Relaxed surfaces of Ni2SnO4 (Fd-3m)

Miller indices refer to the conventional cell with roughly a = 8.6 Å. A slab's termination, or an adsorbate's site, needn't be the most stable one. Unless it was free, the lattice is the bulk crystal's, which may come from another functional.

A (100) slab (16 Ni, 32 O and 8 Sn atoms, net moment 2 μB), relaxed in r2SCAN+rVV10+U with the first 28 atoms held:
56
Lattice="6.0282 0 0 0 6.0282 0 0 0 30.3355" pbc="T T F"
O 0.1 3.014 11.403
O 2.914 3.014 11.403
O 0.1 0 11.544
O 2.914 0 11.544
Ni 1.507 1.507 11.473
Ni 1.507 4.521 11.473
Sn 4.521 3.014 12.539
O 1.507 1.407 13.534
O 1.507 4.621 13.534
Ni 0 0 13.605
Ni 3.014 0 13.605
O 4.521 1.407 13.676
O 4.521 4.621 13.676
Sn 1.507 3.014 14.67
O 3.114 0 15.665
O 5.928 0 15.665
Ni 4.521 1.507 15.736
Ni 4.521 4.521 15.736
O 3.114 3.014 15.807
O 5.928 3.014 15.807
Sn 1.507 0 16.802
O 4.521 1.607 17.796
O 4.521 4.421 17.796
O 1.507 1.607 17.938
Ni 0 3.014 17.867
Ni 3.014 3.014 17.867
O 1.507 4.421 17.938
Sn 4.521 0 18.933
O 3.251 0 7.236
O 5.791 0 7.236
O 3.374 3.014 7.322
O 5.669 3.014 7.322
Ni 4.521 1.511 7.353
Ni 4.521 4.517 7.353
Sn 1.507 0 8.195
Ni 0.01 3.014 9.331
Ni 3.005 3.014 9.331
O 1.507 1.598 9.369
O 4.521 1.624 9.352
O 1.507 4.43 9.369
O 4.521 4.404 9.352
Sn 4.521 0 10.438
O 0.091 3.014 19.937
O 2.923 3.014 19.937
O 0.114 0 20.048
O 2.9 0 20.048
Ni 1.507 1.522 20.01
Ni 1.507 4.506 20.01
Sn 4.521 3.014 21.107
Ni 3.047 0 22.039
Ni 5.996 0 22.039
O 1.507 1.402 22.085
O 1.507 4.626 22.085
O 4.521 1.38 22.218
O 4.521 4.648 22.218
Sn 1.507 3.014 23.322

A (311) slab (32 Ni, 64 O and 16 Sn atoms), relaxed in r2SCAN+rVV10+U:
112
Lattice="10.4411 0 0 -3.4804 11.5431 0 0 0 24.5617" pbc="T T F"
Ni 0.93 11.292 7.473
O 5.563 4.316 7.63
O 4.439 8.156 7.636
O 5.24 1.413 7.653
O 2.55 10.38 7.658
O -0.937 4.47 7.839
O -2.643 10.184 7.827
O 0.1 1.611 7.939
O -1.602 7.373 8.021
Sn 7.626 4.025 8.164
Sn 5.988 9.525 8.197
Ni 1.509 0.476 8.445
Ni 6.869 0.501 8.436
Ni 0.716 3.375 8.417
Ni -0.099 6.249 8.437
Ni 5.498 6.383 8.536
Ni -1.039 9.101 8.464
Sn 4.462 2.94 8.636
Sn 2.783 8.7 8.67
O 1.6 5.185 8.814
O 2.571 2.405 8.903
O -0.22 10.966 8.917
O 7.702 2.238 9.033
O 0.928 8.08 8.953
O 5.053 11.055 9.04
O 7.046 5.449 9.381
O 6.284 8.011 9.399
Ni 9.522 1.304 9.588
Ni 7.999 7.13 9.831
O 4.405 6.066 10.187
O 6.13 0.264 10.304
O 0.847 0.353 10.339
O 0.02 3.024 10.292
O 5.244 3.182 10.447
O -0.728 6.167 10.357
O -1.539 8.919 10.405
Sn 2.522 5.487 10.524
O 3.576 8.928 10.48
Sn 0.79 11.251 10.663
Ni 1.728 2.111 10.927
Ni 6.903 2.095 10.96
Ni 0.117 7.889 10.997
Ni 4.341 10.741 10.987
Ni 6.056 5.013 11.063
Ni 5.237 7.846 11.094
Sn -0.931 4.442 11.263
O 8.583 1.022 11.444
Sn -2.597 10.239 11.415
O 2.587 3.842 11.626
O 6.915 6.806 11.625
O 3.376 1.132 11.667
O 7.665 3.868 11.658
O 1.768 6.902 11.686
O 0.929 9.612 11.727
O 5.975 9.692 11.712
Ni 4.298 2.9 12.255
Ni 2.663 8.641 12.311
O 6.031 1.931 12.836
O 0.987 1.848 12.852
O 5.191 4.641 12.874
O 0.043 4.737 12.93
O -0.705 7.676 12.904
O 4.373 7.699 12.938
O 3.582 10.41 12.895
Sn 9.558 1.303 13.143
O -1.626 10.52 13.115
Sn 7.888 7.103 13.291
Ni 1.716 3.697 13.467
Ni 0.904 6.527 13.495
Ni 2.624 0.796 13.577
Ni 6.841 3.655 13.567
Ni 5.227 9.431 13.638
Ni 0.052 9.452 13.601
Sn 6.174 0.293 13.9
Sn 4.437 6.053 14.04
O 3.38 2.613 14.085
O 1.711 8.36 14.116
O 8.499 2.621 14.156
O 7.688 5.379 14.2
O 6.11 11.19 14.22
O 6.939 8.518 14.271
O 0.834 11.28 14.261
O 2.553 5.477 14.379
Ni -1.041 4.411 14.726
Ni -2.567 10.238 14.973
O 0.673 3.53 15.163
O -0.085 6.089 15.176
O 1.908 0.479 15.522
O -0.744 9.307 15.529
O 7.179 0.574 15.644
O 6.036 3.461 15.609
O 5.363 6.352 15.748
O 4.393 9.131 15.664
Sn 4.18 2.842 15.893
Sn 2.5 8.596 15.926
Ni 1.457 5.155 16.028
Ni 8.013 2.428 16.1
Ni 7.068 5.296 16.121
Ni 6.251 8.156 16.148
Ni 0.096 11.04 16.128
Ni 5.462 11.069 16.122
Sn 0.979 2.015 16.359
Sn -0.664 7.518 16.388
O 8.562 4.161 16.536
O 6.858 9.923 16.625
O 7.908 7.07 16.736
O 9.617 1.355 16.75
O 4.409 1.164 16.908
O 2.518 3.376 16.929
O 1.385 7.225 16.933
O 1.718 10.117 16.916
Ni 6.022 0.239 17.086

A (210) slab (24 Ni, 48 O and 12 Sn atoms), relaxed in r2SCAN+rVV10+U with the first 34 atoms held:
84
Lattice="8.5251 0 0 4.2626 9.5314 0 0 0 25.9078" pbc="T T F"
O 4.333 1.875 10.953
Ni 6.394 1.906 11.048
Ni 8.525 6.672 11.048
O 6.465 6.767 11.016
O 8.454 1.938 11.143
O 10.586 6.577 11.079
Sn 5.328 5.242 11.524
O 8.454 8.547 11.906
O 6.465 3.717 12.032
Ni 8.525 3.813 12.001
O 2.06 3.908 11.969
Ni 6.394 8.578 12.001
O 4.333 8.61 12.096
Sn 3.197 2.383 12.477
O 6.465 1.048 12.922
O 8.596 5.687 12.859
O 2.06 0.858 12.986
Ni 8.525 0.953 12.954
Ni 10.656 5.719 12.954
O 4.192 5.751 13.049
Sn 9.591 9.055 13.43
O 8.454 2.828 13.812
Ni 6.394 2.859 13.907
O 10.727 7.53 13.939
Ni 4.263 7.625 13.907
O 6.323 7.72 13.875
O 4.333 2.891 14.002
Sn 7.459 6.195 14.384
O 2.202 4.861 14.828
O 4.333 9.5 14.765
Ni 2.131 0 14.86
O 6.323 4.671 14.892
Ni 4.263 4.766 14.86
O 4.192 0.032 14.955
O 8.492 5.361 7.049
O 10.532 8.488 7.111
Ni 12.339 8.664 7.522
Sn 9.526 6.903 7.753
O 8.368 0.905 8.038
Ni 6.279 0.968 8.202
O 6.104 5.936 8.241
O 4.396 1.075 8.315
O 10.931 5.708 8.346
Sn 7.446 4.527 8.529
Ni 4.253 5.809 8.452
O 6.397 2.892 8.944
O 2.192 2.934 9.143
O 4.337 7.703 9.088
Ni 4.191 2.765 9.159
Ni 6.389 7.624 9.216
O 8.401 7.643 9.211
Sn 1.034 1.442 9.55
Ni 4.23 0.032 9.998
O 4.181 4.658 10.035
O 6.322 0.133 10.055
Ni 10.624 4.707 10.066
O 6.427 9.426 10.087
O 8.563 4.819 10.157
Sn 11.658 8.14 10.635
Sn 9.577 3.324 15.348
O 4.187 6.667 15.745
Ni 10.619 6.645 15.764
O 2.178 1.808 15.895
Ni 4.351 1.886 15.884
O 6.455 1.969 15.876
O 8.589 6.741 15.883
Sn 7.487 0.347 16.372
O 4.419 3.825 16.668
Ni 6.436 3.878 16.712
O 10.449 8.406 16.709
Ni 8.498 8.667 16.727
O 8.414 3.805 16.846
O 6.54 8.742 16.83
Sn 5.343 7.236 17.299
Ni 8.443 5.634 17.513
O 4.329 0.863 17.567
O 6.558 5.689 17.635
Ni 2.516 1.281 17.814
O 10.319 5.847 17.751
O 4.12 8.965 17.946
Sn 3.27 4.514 18.134
Ni 11.226 7.557 18.266
O 4.114 6.303 18.711
O 2.445 2.933 18.82

A (310) slab (32 Ni, 64 O and 16 Sn atoms), relaxed in r2SCAN+rVV10+U:
112
Lattice="8.5251 0 0 0 13.4794 0 0 0 25.1532" pbc="T T F"
O 0.066 6.434 6.973
O 0.137 12.611 7.113
Ni 6.844 12.839 7.491
O 1.921 9.277 7.576
O 6.57 1.211 7.714
Ni 0.109 1.307 7.911
Ni 8.359 8.158 7.873
O 1.98 1.48 7.992
Sn 1.151 11.142 7.973
Sn 7.825 5.131 8.1
O 6.435 8.171 8.056
O 0.035 3.345 8.473
O 4.181 3.472 8.487
Ni 2.175 3.294 8.596
O 4.384 10.314 8.557
Ni 6.277 9.991 8.67
O 8.229 10.045 8.693
Sn 5.343 2.021 9.072
O 2.19 5.27 9.111
Sn 3.205 8.86 9.083
O 6.287 12.088 9.14
Ni 4.191 5.306 9.233
O 6.251 5.425 9.247
O 2.254 12.121 9.274
Ni 4.269 12.095 9.33
Ni 2.149 0.674 9.779
O 4.17 7.291 9.811
Ni 6.303 7.414 9.838
O 8.493 7.407 9.803
O 4.233 0.564 9.857
O 0.041 0.74 9.857
O 2.019 2.636 10.524
Ni 8.491 2.706 10.514
O 6.445 2.72 10.58
Sn 1.178 6.05 10.593
O 2.054 9.441 10.619
O 6.439 9.355 10.598
Ni 8.496 9.373 10.589
Sn 7.459 12.783 10.609
O 8.449 4.645 11.228
Ni 6.375 4.706 11.171
O 4.302 4.83 11.201
Ni 2.13 11.426 11.22
O 0.064 11.329 11.284
O 4.196 11.547 11.26
O 2.211 13.407 11.745
O 6.277 6.674 11.786
Ni 4.251 0.032 11.879
Sn 3.165 3.388 11.93
Ni 4.239 6.751 11.914
O 6.301 0.042 12.009
Sn 5.315 10.102 12.012
O 2.215 6.79 12.074
Ni 6.382 2.025 12.548
O 8.419 2.126 12.491
O 0.074 8.827 12.549
O 4.337 1.959 12.604
Ni 2.12 8.76 12.605
O 4.156 8.659 12.662
Sn 1.053 0.683 13.141
O 6.477 3.995 13.078
O 2.038 10.743 13.144
Ni 8.502 4.034 13.238
Sn 7.428 7.397 13.222
Ni 8.514 10.753 13.274
O 2.014 4.111 13.366
O 6.473 10.857 13.408
O 4.186 6.14 13.924
O 8.459 12.717 13.893
Ni 6.392 12.839 13.933
O 4.327 12.935 13.869
O 0.039 5.954 13.951
Ni 2.113 6.079 13.981
O 6.317 1.344 14.533
Sn 3.196 11.481 14.544
O 2.176 1.43 14.555
Ni 4.234 1.412 14.564
Sn 5.44 4.735 14.558
O 2.182 8.064 14.572
Ni 4.229 8.079 14.638
O 6.282 8.148 14.628
Ni 2.041 3.371 15.314
O 4.231 3.379 15.35
O 8.433 3.493 15.341
O 4.303 10.045 15.296
O 8.495 10.221 15.296
Ni 6.411 10.11 15.374
Ni 0.007 12.169 15.823
O 1.988 5.36 15.905
Ni 8.454 5.479 15.919
O 6.517 12.143 15.879
O 6.453 5.515 16.041
O 2.025 12.176 16.014
Sn 7.467 1.925 16.07
Sn 1.08 8.763 16.08
O 3.967 0.741 16.459
Ni 2.015 0.794 16.483
O 0.122 0.471 16.596
Ni 6.437 7.49 16.556
O 8.443 7.313 16.665
O 4.297 7.438 16.678
O 2.173 2.615 17.096
Sn 3.562 5.652 17.052
O 6.242 9.304 17.161
Ni 4.372 9.475 17.241
Sn 5.414 13.123 17.179
Ni 4.097 2.627 17.28
O 2.307 9.573 17.438
O 6.183 1.508 17.577
Ni 2.583 11.423 17.662
O 4.4 11.654 18.041
O 4.329 4.351 18.181

A (100) slab (16 Ni, 32 O and 8 Sn atoms), relaxed in r2SCAN+rVV10+U:
56
Lattice="6.0282 0 0 0 6.0282 0 0 0 31.472" pbc="T T F"
O 0.059 5.878 7.012
O 2.956 5.878 7.012
Ni 4.521 5.106 7.318
Sn 1.507 5.989 8.234
O 4.521 4.419 9.225
O 4.521 1.684 9.344
O 1.507 1.613 9.388
Ni 3.028 2.988 9.427
Ni 6.014 2.988 9.427
O 1.507 4.345 9.409
Sn 4.521 0.03 10.379
O 0.108 3.008 11.438
O 2.906 3.008 11.438
Ni 1.507 1.484 11.466
Ni 1.507 4.513 11.47
O 0.096 6.01 11.532
O 2.918 6.01 11.532
Sn 4.521 3.001 12.562
O 1.507 1.391 13.529
O 1.507 4.613 13.536
Ni 0.001 6.013 13.6
Ni 3.013 6.013 13.6
O 4.521 1.387 13.682
O 4.521 4.613 13.686
Sn 1.507 3 14.667
Ni 4.521 1.493 15.737
Ni 4.521 4.507 15.739
O 3.114 6.014 15.666
O 5.929 6.014 15.666
O 3.114 3 15.805
O 5.929 3 15.805
Sn 1.507 6.014 16.805
O 4.521 1.598 17.787
O 4.521 4.401 17.791
O 1.507 1.599 17.937
Ni 0 2.999 17.869
Ni 3.014 2.999 17.869
O 1.507 4.405 17.944
Sn 4.521 6.015 18.912
O 0.094 2.996 19.939
O 2.92 2.996 19.939
Ni 1.507 1.502 20.005
Ni 1.507 4.498 20.007
O 0.109 6.024 20.034
O 2.905 6.024 20.034
Sn 4.521 3.043 21.095
Ni 3.03 6.005 22.043
Ni 6.012 6.005 22.043
O 1.507 1.335 22.064
O 1.507 4.632 22.08
O 4.521 4.702 22.123
O 4.521 1.406 22.26
Sn 1.507 2.982 23.237
Ni 4.521 2.108 24.155
O 0.057 2.888 24.458
O 2.958 2.888 24.458

A (210) slab (40 Ni, 80 O and 20 Sn atoms), relaxed in r2SCAN+rVV10+U with the first 54 atoms held:
140
Lattice="8.5251 0 0 4.2626 9.5314 0 0 0 33.5329" pbc="T T F"
O 2.06 0.858 12.986
O 4.192 5.751 13.049
Sn 9.591 9.055 13.43
O 8.454 2.828 13.812
Ni 6.394 2.859 13.907
O 10.727 7.53 13.939
Ni 4.263 7.625 13.907
O 6.323 7.72 13.875
O 4.333 2.891 14.002
Sn 7.459 6.195 14.384
O 2.202 4.861 14.828
O 4.333 9.5 14.765
Ni 2.131 0 14.86
O 6.323 4.671 14.892
Ni 4.263 4.766 14.86
O 4.192 0.032 14.955
Sn 9.591 3.336 15.337
O 4.192 6.64 15.718
O 2.202 1.811 15.845
Ni 4.263 1.906 15.813
O 6.323 2.001 15.782
Ni 10.656 6.672 15.813
O 8.596 6.704 15.908
Sn 7.459 0.477 16.29
O 4.333 3.781 16.671
O 6.465 8.673 16.735
Ni 6.394 3.813 16.766
O 10.586 8.483 16.798
Ni 8.525 8.578 16.766
O 8.454 3.844 16.862
Sn 5.328 7.149 17.243
O 4.192 0.921 17.625
Ni 2.131 0.953 17.72
Ni 8.525 5.719 17.72
O 10.586 5.814 17.688
O 8.596 0.985 17.815
O 6.465 5.624 17.751
Sn 3.197 4.289 18.196
O 6.465 2.954 18.641
O 8.596 7.593 18.578
O 2.06 2.764 18.704
Ni 8.525 2.859 18.673
Ni 10.656 7.625 18.673
O 4.192 7.657 18.768
Sn 5.328 1.43 19.149
O 8.454 4.734 19.531
Ni 0 0 19.626
O 2.06 0.095 19.594
Ni 6.394 4.766 19.626
O 4.333 4.797 19.721
O 10.727 9.436 19.658
Sn 7.459 8.102 20.102
O 8.596 1.875 20.484
O 10.727 6.767 20.547
O 8.497 5.362 7.051
O 10.54 8.479 7.125
Ni 12.35 8.626 7.545
Sn 9.532 6.896 7.771
O 8.387 0.881 8.01
Ni 6.292 0.943 8.194
O 4.409 1.07 8.329
O 6.107 5.927 8.264
O 10.937 5.698 8.359
Sn 7.452 4.519 8.526
Ni 4.257 5.799 8.484
O 6.414 2.876 8.939
O 4.34 7.691 9.127
Ni 4.212 2.755 9.181
O 2.216 2.923 9.167
O 8.402 7.636 9.224
Ni 6.391 7.606 9.251
Sn 1.053 1.421 9.518
Ni 4.252 0.032 10.01
O 6.341 0.117 10.051
O 4.192 4.642 10.063
Ni 2.105 4.7 10.08
O 6.447 9.422 10.09
O 8.566 4.816 10.152
Sn 11.66 8.127 10.677
O 4.39 1.885 10.993
Ni 6.428 1.926 11.006
O 8.459 1.911 11.097
O 10.577 6.556 11.099
Ni 8.518 6.67 11.058
O 6.446 6.763 11.068
Sn 5.347 5.204 11.561
O 8.465 8.548 11.89
O 6.492 3.69 12.03
Ni 8.53 3.793 11.965
O 2.044 3.907 11.987
Ni 6.407 8.595 12.004
O 4.349 8.615 12.127
Sn 3.193 2.384 12.47
O 6.474 1.042 12.903
Ni 8.531 0.967 12.946
O 8.587 5.673 12.855
Ni 10.647 5.707 12.964
Ni 2.135 1.9 20.569
O 6.313 6.584 20.63
Ni 4.261 6.671 20.593
O 4.193 1.955 20.671
Sn 9.595 5.242 21.042
O 4.193 8.544 21.414
O 2.207 3.711 21.525
O 6.297 3.957 21.518
Ni 10.667 8.554 21.531
Ni 4.253 3.832 21.553
O 8.606 8.614 21.635
Sn 7.406 2.402 21.955
O 6.315 0.845 22.443
O 4.315 5.717 22.446
O 2.198 1.027 22.46
Ni 4.266 0.976 22.477
Ni 6.377 5.764 22.547
O 8.435 5.8 22.517
Sn 5.291 9.044 22.967
Ni 2.072 2.832 23.356
O 4.175 2.868 23.371
O 8.559 2.943 23.45
O 6.439 7.556 23.546
Ni 8.607 7.63 23.494
O 10.706 7.715 23.498
Sn 3.183 6.092 24.027
O 4.414 0.034 24.284
Ni 6.42 0.099 24.304
O 10.428 4.592 24.298
Ni 8.482 4.871 24.3
O 8.392 0.012 24.458
O 6.528 4.966 24.491
Sn 5.318 3.455 24.926
Ni 8.421 1.852 25.094
O 6.538 1.908 25.222
O 8.607 6.587 25.165
O 1.772 2.042 25.346
Ni 6.799 7.015 25.455
O 4.077 5.164 25.589
Sn 3.256 0.718 25.742
Ni 2.666 3.746 25.872
O 4.089 2.505 26.328
O 6.726 8.665 26.458

A (311) slab (48 Ni, 96 O and 24 Sn atoms), relaxed in r2SCAN+rVV10+U with the first 58 atoms held:
168
Lattice="10.4411 0 0 -3.4804 11.5431 0 0 0 29.7025" pbc="T T F"
Ni 4.35 2.886 12.281
Ni 2.61 8.657 12.281
O 0.986 1.871 12.902
O 6.091 1.941 12.859
O 5.278 4.635 12.859
O -0.754 7.643 12.902
O 4.35 7.713 12.859
O 3.538 10.406 12.859
O 0.058 4.74 13.03
O -1.682 10.511 13.03
Sn 9.571 1.312 13.245
Sn 7.831 7.083 13.245
Ni 2.61 0.787 13.566
Ni 1.74 3.673 13.566
Ni 6.961 3.673 13.566
Ni 0.87 6.559 13.566
Ni 0 9.444 13.566
Ni 5.221 9.444 13.566
Sn 6.091 0.262 13.887
Sn 4.35 6.034 13.887
O 3.423 2.606 14.102
O 1.682 8.378 14.102
O 2.495 5.474 14.23
O 0.754 11.246 14.23
O 8.643 2.711 14.273
O 7.831 5.405 14.273
O 6.903 8.482 14.273
O 6.091 11.176 14.273
Ni -0.87 4.46 14.851
Ni -2.61 10.231 14.851
O 1.798 0.437 15.43
O 0.87 3.515 15.43
O 0.058 6.209 15.43
O -0.87 9.287 15.43
O 6.206 3.445 15.473
O 4.466 9.217 15.473
O 7.019 0.542 15.601
O 5.278 6.314 15.601
Sn 4.35 2.886 15.815
Sn 2.61 8.657 15.815
Ni 7.831 2.361 16.136
Ni 1.74 5.247 16.136
Ni 6.961 5.247 16.136
Ni 6.091 8.133 16.136
Ni 0 11.018 16.136
Ni 5.221 11.018 16.136
Sn 0.87 1.836 16.458
Sn -0.87 7.608 16.458
O 8.643 4.18 16.672
O 6.903 9.952 16.672
O 4.35 1.207 16.843
O 9.455 1.277 16.8
O 3.423 4.285 16.843
O 2.61 6.979 16.843
O 7.715 7.048 16.8
O 1.682 10.056 16.843
Ni 6.091 0.262 17.422
Ni 4.35 6.034 17.422
Ni 0.924 11.315 7.47
O 5.563 4.317 7.631
O 4.418 8.181 7.605
O 5.249 1.426 7.659
O 2.539 10.398 7.652
O -0.919 4.464 7.826
O -2.657 10.185 7.838
O 0.096 1.626 7.952
O -1.598 7.356 8.006
Sn 7.65 4.01 8.162
Sn 5.964 9.527 8.181
Ni 1.507 0.486 8.436
Ni 6.874 0.507 8.443
Ni 0.726 3.381 8.431
Ni -0.097 6.239 8.441
Ni -1.04 9.091 8.442
Ni 5.496 6.344 8.515
Sn 4.469 2.947 8.648
Sn 2.76 8.704 8.641
O 1.605 5.187 8.827
O 2.58 2.413 8.92
O 0.908 8.079 8.93
O -0.227 10.969 8.91
O 5.06 11.067 9.049
O 7.719 2.234 9.053
O 7.052 5.437 9.362
O 6.274 7.988 9.352
Ni 9.536 1.317 9.618
Ni 7.992 7.115 9.804
O 4.396 6.045 10.176
O 6.129 0.276 10.309
O 0.86 0.384 10.326
O 0.048 3.044 10.32
O -0.737 6.146 10.369
O -1.557 8.896 10.371
O 3.546 8.936 10.449
O 5.27 3.169 10.454
Sn 2.512 5.477 10.546
Sn 0.786 11.261 10.653
Ni 1.742 2.125 10.962
Ni 6.935 2.09 10.985
Ni 6.072 4.992 11.035
Ni 5.205 7.847 11.032
Ni 0.089 7.874 10.995
Ni 4.327 10.756 10.986
Sn -0.88 4.444 11.333
Sn -2.628 10.236 11.332
O 8.62 1.028 11.515
O 6.872 6.795 11.586
O 3.396 1.143 11.678
O 2.606 3.844 11.673
O 7.706 3.878 11.667
O 1.729 6.893 11.693
O 0.889 9.609 11.701
O 5.956 9.683 11.659
O 7.042 2.006 18.024
O 1.008 5.008 18.046
O 6.072 5.084 18.002
O 5.23 7.799 18.008
O -0.743 10.815 18.037
O 4.355 10.847 18.031
O 0.088 7.898 18.114
O 1.82 2.122 18.187
Sn -0.85 4.456 18.369
Sn -2.6 10.25 18.368
Ni 8.694 1.024 18.743
Ni 3.503 1.062 18.717
Ni 2.639 3.933 18.717
Ni 1.75 6.848 18.67
Ni 6.869 6.819 18.709
Ni 0.89 9.7 18.666
Sn 6.179 3.433 19.049
Sn 4.449 9.214 19.158
O 1.687 11.523 19.25
O 3.412 5.756 19.255
O 8.519 5.794 19.332
O 7.699 8.548 19.33
O 10.393 0.106 19.384
O 9.578 2.766 19.374
O 4.316 2.874 19.396
O 2.563 8.649 19.532
Ni -1.032 7.575 19.897
Ni 0.901 1.832 20.084
O -0.09 9.251 20.337
O 0.687 6.702 20.353
O 2.72 0.918 20.649
O 1.902 3.619 20.653
O 7.866 0.729 20.788
O 7.187 3.721 20.791
O 6.059 6.612 20.773
O 5.361 9.501 20.876
Sn 5.974 0.197 21.055
Sn 4.206 5.99 21.061
Ni 1.461 8.344 21.192
Ni 3.573 2.642 21.26
Ni 8.946 2.666 21.272
Ni 8.014 5.588 21.263
Ni 7.067 8.455 21.259
Ni 6.243 11.3 21.274
Sn 1.005 5.163 21.518
Sn -0.685 10.684 21.532
O -1.882 7.328 21.695
O -0.096 1.516 21.753
O -0.809 4.503 21.879
O -2.549 10.227 21.89
O 5.19 1.712 22.051
O 4.421 4.296 22.053
O 2.542 6.503 22.1
O 1.386 10.376 22.075
Ni 6.03 3.368 22.23

A (310) slab (48 Ni, 96 O and 24 Sn atoms), relaxed in r2SCAN+rVV10+U with the first 62 atoms held:
168
Lattice="8.5251 0 0 0 13.4794 0 0 0 30.5449" pbc="T T F"
O 8.454 2.112 12.532
O 0.071 8.851 12.532
O 4.333 1.932 12.621
Ni 6.394 2.022 12.577
O 4.192 8.672 12.621
Ni 2.131 8.762 12.577
O 6.465 3.999 13.161
O 2.06 10.739 13.161
Sn 1.066 0.674 13.251
Ni 0 4.044 13.251
O 2.06 4.089 13.34
Sn 7.459 7.414 13.251
Ni 0 10.784 13.251
O 6.465 10.828 13.34
Ni 2.131 6.066 13.925
O 4.192 6.155 13.88
Ni 6.394 12.805 13.925
O 4.333 12.895 13.88
O 0.071 5.976 13.969
O 8.454 12.716 13.969
O 6.323 1.303 14.509
O 2.202 8.043 14.509
Ni 4.263 1.348 14.599
Sn 5.328 4.718 14.599
Ni 4.263 8.088 14.599
Sn 3.197 11.458 14.599
O 2.202 1.393 14.688
O 6.323 8.132 14.688
O 0.071 3.459 15.228
O 8.454 10.199 15.228
O 4.192 3.28 15.317
Ni 2.131 3.37 15.272
O 4.333 10.02 15.317
Ni 6.394 10.11 15.272
Sn 7.459 2.022 15.946
O 2.06 5.347 15.857
Ni 0 5.392 15.946
Sn 1.066 8.762 15.946
Ni 0 12.131 15.946
O 6.465 12.087 15.857
O 6.465 5.437 16.036
O 2.06 12.176 16.036
Ni 2.131 0.674 16.62
O 4.192 0.764 16.576
Ni 6.394 7.414 16.62
O 4.333 7.503 16.576
O 0.071 0.584 16.665
O 8.454 7.324 16.665
O 2.202 2.651 17.205
O 6.323 9.391 17.205
Ni 4.263 2.696 17.294
Sn 3.197 6.066 17.294
Ni 4.263 9.436 17.294
Sn 5.328 12.805 17.294
O 6.323 2.741 17.384
O 2.202 9.48 17.384
O 8.454 4.807 17.924
O 0.071 11.547 17.924
O 4.333 4.628 18.013
Ni 6.394 4.718 17.968
O 4.192 11.368 18.013
Ni 2.131 11.458 17.968
O 0.062 6.419 6.964
O 0.146 12.621 7.114
Ni 6.855 12.847 7.499
O 1.943 9.295 7.565
O 6.577 1.218 7.727
Ni 0.119 1.316 7.913
Ni 8.362 8.149 7.857
O 1.99 1.481 7.993
O 6.44 8.165 8.04
Sn 1.163 11.153 7.975
Sn 7.813 5.121 8.091
O 0.038 3.347 8.485
O 4.2 3.473 8.495
Ni 2.187 3.297 8.587
Ni 6.289 9.994 8.64
O 4.396 10.327 8.563
O 8.239 10.041 8.668
Sn 5.36 2.027 9.093
O 2.207 5.267 9.105
Sn 3.216 8.866 9.073
O 6.298 12.098 9.148
Ni 4.208 5.308 9.234
O 6.266 5.422 9.27
O 2.255 12.138 9.282
Ni 4.272 12.117 9.319
Ni 2.15 0.686 9.794
O 4.19 7.299 9.799
Ni 6.324 7.415 9.833
O 8.504 7.41 9.788
O 4.233 0.577 9.871
O 0.05 0.757 9.856
O 2.028 2.644 10.508
Ni 8.505 2.703 10.542
O 6.455 2.721 10.616
Sn 1.174 6.04 10.577
O 6.456 9.358 10.554
Ni 8.506 9.381 10.57
O 2.064 9.459 10.607
Sn 7.472 12.804 10.613
O 8.455 4.641 11.249
Ni 6.391 4.711 11.217
O 4.329 4.827 11.197
Ni 2.133 11.447 11.235
O 4.185 11.57 11.238
O 0.077 11.343 11.272
O 6.31 6.692 11.805
O 2.193 13.43 11.798
Ni 4.246 0.026 11.898
Sn 3.2 3.365 11.901
Ni 4.263 6.758 11.888
Sn 5.309 10.115 11.935
O 6.307 0.04 12.014
O 2.23 6.796 12.034
O 6.492 6.683 18.511
O 2.044 13.439 18.532
Sn 1.046 3.364 18.61
Sn 7.462 10.114 18.643
Ni 8.508 13.454 18.648
O 6.456 0.05 18.747
Ni 0 6.722 18.656
O 2.048 6.787 18.74
O 8.448 1.909 19.308
Ni 6.395 2.033 19.311
O 4.339 2.136 19.273
O 0.066 8.653 19.347
Ni 2.128 8.769 19.327
O 4.192 8.838 19.295
Sn 3.209 0.675 19.933
O 6.327 4.021 19.938
O 2.192 10.758 19.929
O 2.193 4.121 19.991
Ni 4.244 4.099 19.975
Sn 5.437 7.44 19.967
Ni 4.242 10.777 20.003
O 6.29 10.835 20.037
Ni 2.061 6.064 20.712
O 8.452 6.18 20.746
O 4.312 12.722 20.689
O 8.496 12.902 20.674
O 4.242 6.07 20.757
Ni 6.412 12.794 20.751
Ni 0.01 1.363 21.227
O 6.518 1.342 21.264
O 2.003 8.057 21.274
Ni 8.471 8.171 21.31
O 2.036 1.382 21.399
O 6.47 8.212 21.439
Sn 7.478 4.613 21.472
Sn 1.097 11.452 21.451
O 3.977 3.439 21.876
Ni 2.026 3.486 21.905
O 0.134 3.153 21.983
O 8.462 10.007 22.05
Ni 6.449 10.182 21.958
O 4.3 10.132 22.059
O 2.178 5.315 22.505
Sn 3.55 8.357 22.454
Sn 5.426 2.327 22.57
O 6.252 11.998 22.552
Ni 4.382 12.161 22.632
Ni 4.1 5.33 22.688
O 2.315 12.26 22.818
Ni 2.594 0.631 23.047
O 6.206 4.185 22.98
O 4.409 0.86 23.433
O 4.325 7.06 23.581
